Relaxed structures: R-3m NaTmS2(10-14) on P-4m2 AlInP2(100) [zincblende (110)]

3 cells of NaTmS2(10-14) on 4 of AlInP2(100), with [20-2-1] along [010]; the film is strained by +0.7% and −2.7% in the plane and +0.7% along its normal. The learned potential PET-MAD placed the film on the substrate, for up to three pairs of terminations. DFT then relaxed up to 6 Å on each side of the interface, with the rest of the substrate held and the rest of the film rigid, and the same atoms of each slab alone.

The interface (20 Al, 20 In, 21 Na, 40 P, 42 S and 21 Tm atoms), relaxed in r2SCAN+rVV10:
164
Lattice="7.9992 0 0 0 11.3759 0 0 0 51.2" pbc="T T F"
P 1.995 3.938 6.633
P 5.995 3.938 6.633
P 1.995 9.625 6.633
P 5.995 9.625 6.633
In 3.994 5.266 7.215
In 7.994 5.266 7.215
In 3.994 10.954 7.215
In 7.994 10.954 7.215
Al 2.001 2.82 8.721
Al 6 2.82 8.721
Al 2.001 8.508 8.721
Al 6 8.508 8.721
P 0 1.528 8.771
P 3.999 1.528 8.771
P 0 7.216 8.771
P 3.999 7.216 8.771
P 2.001 4.105 10.764
P 6.001 4.105 10.764
In 0.002 5.67 10.811
In 4.002 5.67 10.811
P 2.001 9.793 10.764
P 6.001 9.793 10.764
In 0.002 11.358 10.811
In 4.002 11.358 10.811
P 0 1.55 12.779
P 4 1.55 12.779
Al 2 2.844 12.779
Al 5.999 2.844 12.779
P 0 7.238 12.779
P 4 7.238 12.779
Al 2 8.532 12.779
Al 5.999 8.532 12.779
In 0 0 14.779
In 4 0 14.779
P 2 4.138 14.779
P 5.999 4.138 14.779
In 0 5.688 14.779
In 4 5.688 14.779
P 2 9.826 14.779
P 5.999 9.826 14.779
P 0 1.55 16.779
P 4 1.55 16.779
Al 2 2.844 16.779
Al 5.999 2.844 16.779
P 0 7.238 16.779
P 4 7.238 16.779
Al 2 8.532 16.779
Al 5.999 8.532 16.779
In 0 0 18.778
In 4 0 18.778
P 2 4.138 18.778
P 5.999 4.138 18.778
In 0 5.688 18.778
In 4 5.688 18.778
P 2 9.826 18.778
P 5.999 9.826 18.778
Al 5.987 2.782 20.72
P -0.001 1.498 20.821
P 3.989 1.493 20.805
Al 2.001 2.801 20.754
P 3.997 7.284 20.756
P 7.989 7.288 20.751
Al 1.997 8.579 20.826
Al 5.988 8.591 20.835
P 5.969 4.159 22.629
In 0.005 5.621 22.64
P 2.014 4.146 22.692
In 3.981 5.715 22.727
In 3.959 0.058 22.919
P 2.005 9.815 22.928
P 5.967 9.864 22.921
In 0.01 11.367 22.889
Al 5.939 2.594 24.335
P 7.963 7.077 24.641
Al 1.997 2.96 24.726
Al 5.957 8.25 24.721
P 4.011 7.012 24.831
Al 2.019 8.223 24.765
P 7.992 1.6 24.917
P 3.951 1.586 24.96
S 1.831 4.439 26.664
S 1.896 8.585 27.11
Tm 0.038 6.477 27.247
Na 3.988 10.564 27.209
S 6.176 8.568 27.275
Tm 0.034 2.646 27.531
S 6.174 4.603 27.507
Na 4.006 6.428 27.474
Tm 0.086 10.529 27.523
Na 4.002 2.716 27.581
S 6.104 0.851 27.736
S 1.928 0.888 27.77
S 0.025 6.592 29.988
S 0.007 2.803 30.228
Tm 6.141 4.672 30.22
Na 2.125 8.497 30.206
Tm 6.099 8.468 30.207
S 7.986 10.309 30.171
Tm 6.114 0.878 30.311
Na 2.098 4.658 30.34
S 4.218 6.566 30.317
Na 2.106 0.872 30.404
S 4.229 2.808 30.393
S 4.235 10.337 30.377
S 6.133 0.85 32.96
S 6.133 4.642 32.96
S 6.133 8.434 32.96
Na 0.205 2.794 33.061
Tm 4.207 2.792 33.062
Na 0.205 6.586 33.061
Tm 4.207 6.584 33.062
Na 0.205 10.378 33.061
Tm 4.207 10.376 33.062
S 2.278 0.946 33.164
S 2.278 4.738 33.164
S 2.278 8.53 33.164
S 4.21 2.746 35.761
S 4.21 6.538 35.761
S 4.21 10.33 35.761
Tm 2.284 0.896 35.863
Na 6.282 0.898 35.862
Tm 2.284 4.688 35.863
Na 6.282 4.69 35.862
Tm 2.284 8.48 35.863
Na 6.282 8.482 35.862
S 0.355 2.842 35.965
S 0.355 6.634 35.965
S 0.355 10.426 35.965
S 2.287 0.85 38.562
S 2.287 4.642 38.562
S 2.287 8.434 38.562
Tm 0.361 2.792 38.663
Na 4.359 2.794 38.663
Tm 0.361 6.584 38.663
Na 4.359 6.586 38.663
Tm 0.361 10.376 38.663
Na 4.359 10.378 38.663
S 6.431 0.946 38.766
S 6.431 4.738 38.766
S 6.431 8.53 38.766
S 0.332 2.809 41.422
S 0.332 6.601 41.422
S 0.332 10.393 41.422
Na 2.387 0.91 41.531
Tm 6.424 0.912 41.529
S 4.472 2.808 41.537
Na 2.387 4.702 41.531
Tm 6.424 4.704 41.529
S 4.472 6.6 41.537
Na 2.387 8.494 41.531
Tm 6.424 8.496 41.529
S 4.472 10.392 41.537
Tm 4.338 2.807 44.193
Tm 4.338 6.599 44.193
Tm 4.338 10.391 44.193
S 6.294 0.911 44.272
Na 0.461 2.808 44.349
S 6.294 4.703 44.272
Na 0.461 6.6 44.349
S 6.294 8.495 44.272
Na 0.461 10.392 44.349
S 2.53 0.91 44.496
S 2.53 4.702 44.496
S 2.53 8.494 44.496

The strained slab of R-3m NaTmS2(10-14) alone (21 Na, 42 S and 21 Tm atoms), relaxed in r2SCAN+rVV10:
84
Lattice="7.9992 0 0 0 11.3759 0 0 0 30.72" pbc="T T F"
S 1.87 0.888 6.813
S 1.87 4.68 6.812
S 1.87 8.472 6.813
Na 3.986 2.783 6.914
Na 3.985 6.576 6.914
Na 3.985 10.368 6.915
S 6.19 0.887 7.035
S 6.19 4.679 7.035
S 6.19 8.471 7.035
Tm 0.104 2.784 7.137
Tm 0.105 6.576 7.137
Tm 0.104 10.368 7.137
Na 2.095 0.891 9.722
Tm 6.055 0.887 9.742
S 7.97 2.784 9.728
Na 2.096 4.683 9.721
Tm 6.055 4.679 9.742
S 7.97 6.575 9.728
Na 2.095 8.475 9.723
Tm 6.055 8.47 9.742
S 7.97 10.367 9.728
S 4.186 2.784 9.85
S 4.186 6.576 9.85
S 4.186 10.368 9.85
S 6.066 0.856 12.456
S 6.066 4.648 12.456
S 6.066 8.44 12.456
Na 0.138 2.8 12.558
Tm 4.14 2.798 12.558
Na 0.138 6.592 12.558
Tm 4.14 6.59 12.558
Na 0.138 10.384 12.558
Tm 4.14 10.382 12.558
S 2.21 0.952 12.661
S 2.21 4.744 12.661
S 2.21 8.536 12.661
S 4.143 2.752 15.257
S 4.143 6.544 15.257
S 4.143 10.336 15.257
Tm 2.216 0.902 15.359
Na 6.214 0.904 15.359
Tm 2.216 4.694 15.359
Na 6.214 4.696 15.359
Tm 2.216 8.486 15.359
Na 6.214 8.488 15.359
S 0.287 2.848 15.462
S 0.287 6.64 15.462
S 0.287 10.432 15.462
S 2.219 0.856 18.058
S 2.219 4.648 18.058
S 2.219 8.44 18.058
Tm 0.293 2.798 18.16
Na 4.291 2.8 18.16
Tm 0.293 6.59 18.16
Na 4.291 6.592 18.16
Tm 0.293 10.382 18.16
Na 4.291 10.384 18.16
S 6.363 0.952 18.262
S 6.363 4.744 18.262
S 6.363 8.536 18.262
S 0.264 2.816 20.919
S 0.264 6.608 20.919
S 0.264 10.4 20.919
Na 2.319 0.916 21.027
Tm 6.356 0.918 21.025
S 4.404 2.814 21.034
Na 2.319 4.708 21.027
Tm 6.356 4.71 21.025
S 4.404 6.606 21.034
Na 2.319 8.5 21.027
Tm 6.356 8.502 21.025
S 4.404 10.398 21.034
Tm 4.27 2.813 23.69
Tm 4.27 6.605 23.69
Tm 4.27 10.397 23.69
S 6.227 0.917 23.768
Na 0.393 2.814 23.846
S 6.227 4.709 23.768
Na 0.393 6.606 23.846
S 6.227 8.501 23.768
Na 0.393 10.398 23.846
S 2.462 0.916 23.992
S 2.462 4.708 23.992
S 2.462 8.5 23.992

The interface (20 Al, 20 In, 21 Na, 40 P, 42 S and 21 Tm atoms), relaxed in r2SCAN+rVV10:
164
Lattice="7.9992 0 0 0 11.3759 0 0 0 51.2" pbc="T T F"
P 3.997 1.447 6.561
P 7.996 1.447 6.561
P 3.997 7.135 6.561
P 7.996 7.135 6.561
Al 1.998 2.474 7.235
Al 5.997 2.474 7.235
Al 1.998 8.162 7.235
Al 5.997 8.162 7.235
In 0.002 0.021 8.686
In 4.001 0.021 8.686
In 0.002 5.709 8.686
In 4.001 5.709 8.686
P 2 4.163 8.853
P 6 4.163 8.853
P 2 9.851 8.853
P 6 9.851 8.853
P 0.001 1.526 10.773
P 4.001 1.526 10.773
Al 2.001 2.829 10.83
Al 6.001 2.829 10.83
P 0.001 7.214 10.773
P 4.001 7.214 10.773
Al 2.001 8.517 10.83
Al 6.001 8.517 10.83
In 0 0 12.802
In 4 0 12.802
P 2 4.138 12.802
P 5.999 4.138 12.802
In 0 5.688 12.802
In 4 5.688 12.802
P 2 9.826 12.802
P 5.999 9.826 12.802
P 0 1.55 14.802
P 4 1.55 14.802
Al 2 2.844 14.802
Al 5.999 2.844 14.802
P 0 7.238 14.802
P 4 7.238 14.802
Al 2 8.532 14.802
Al 5.999 8.532 14.802
In 0 0 16.801
In 4 0 16.801
P 2 4.138 16.801
P 5.999 4.138 16.801
In 0 5.688 16.801
In 4 5.688 16.801
P 2 9.826 16.801
P 5.999 9.826 16.801
P 0 1.55 18.801
P 4 1.55 18.801
Al 2 2.844 18.801
Al 5.999 2.844 18.801
P 0 7.238 18.801
P 4 7.238 18.801
Al 2 8.532 18.801
Al 5.999 8.532 18.801
P 1.995 4.226 20.737
P 5.995 4.213 20.745
P 1.99 9.771 20.818
P 6.001 9.772 20.83
In 3.993 11.313 20.764
In 7.998 11.328 20.782
In 3.998 5.773 20.869
In 7.991 5.774 20.879
Al 5.993 2.813 22.642
P 0.005 1.578 22.71
P 3.977 1.578 22.687
Al 1.989 2.879 22.667
Al 1.971 8.612 22.924
Al 6.008 8.585 22.925
P 7.992 7.244 23.003
P 3.987 7.29 22.969
In 3.933 11.268 24.517
In 3.946 5.353 24.613
In 0.034 0.066 24.707
P 5.964 3.917 24.672
In 0.018 5.333 24.724
P 2.002 3.86 24.758
P 1.957 9.842 24.92
P 6.007 9.93 24.869
S 7.857 1.329 27.066
Tm 6.016 3.288 27.368
S 7.894 5.293 27.404
S 4.15 1.339 27.479
Na 1.997 3.246 27.488
S 4.152 5.298 27.549
Na 1.986 7.223 27.533
Na 1.988 10.801 27.638
Tm 6.053 10.764 27.566
Tm 6.089 7.188 27.774
S 4.133 8.942 27.767
S 7.91 8.977 27.77
S 5.971 3.305 30.098
Na 0.069 1.399 30.314
Tm 4.097 1.403 30.283
Na 0.094 5.204 30.332
Tm 4.063 5.191 30.316
S 5.965 10.915 30.274
S 2.19 3.292 30.401
S 5.964 7.061 30.356
Tm 4.078 9.004 30.379
S 2.199 7.085 30.463
Na 0.076 9.003 30.454
S 2.196 10.912 30.455
S 4.094 1.376 33.038
S 4.094 5.168 33.038
S 4.094 8.96 33.038
Tm 2.168 3.318 33.14
Na 6.165 3.32 33.139
Tm 2.168 7.11 33.14
Na 6.165 7.112 33.139
Tm 2.168 10.902 33.14
Na 6.165 10.904 33.139
S 0.238 1.472 33.242
S 0.238 5.264 33.242
S 0.238 9.056 33.242
S 2.171 3.272 35.839
S 2.171 7.064 35.839
S 2.171 10.856 35.839
Tm 0.245 1.422 35.941
Na 4.242 1.424 35.94
Tm 0.245 5.214 35.941
Na 4.242 5.216 35.94
Tm 0.245 9.006 35.941
Na 4.242 9.008 35.94
S 6.315 3.368 36.043
S 6.315 7.16 36.043
S 6.315 10.952 36.043
S 0.248 1.376 38.64
S 0.248 5.168 38.64
S 0.248 8.96 38.64
Na 2.319 3.32 38.741
Tm 6.321 3.318 38.742
Na 2.319 7.112 38.741
Tm 6.321 7.11 38.742
Na 2.319 10.904 38.741
Tm 6.321 10.902 38.742
S 4.391 1.472 38.844
S 4.391 5.264 38.844
S 4.391 9.056 38.844
S 6.292 3.336 41.501
S 6.292 7.128 41.501
S 6.292 10.92 41.501
Na 0.347 1.437 41.609
Tm 4.384 1.438 41.607
S 2.433 3.334 41.615
Na 0.347 5.229 41.609
Tm 4.384 5.23 41.607
S 2.433 7.126 41.615
Na 0.347 9.021 41.609
Tm 4.384 9.022 41.607
S 2.433 10.918 41.615
S 4.255 1.437 44.35
Tm 2.298 3.333 44.271
S 4.255 5.229 44.35
Tm 2.298 7.125 44.271
S 4.255 9.021 44.35
Tm 2.298 10.917 44.271
Na 6.421 3.334 44.428
Na 6.421 7.127 44.428
Na 6.421 10.918 44.428
S 0.491 1.436 44.574
S 0.491 5.228 44.574
S 0.491 9.02 44.574
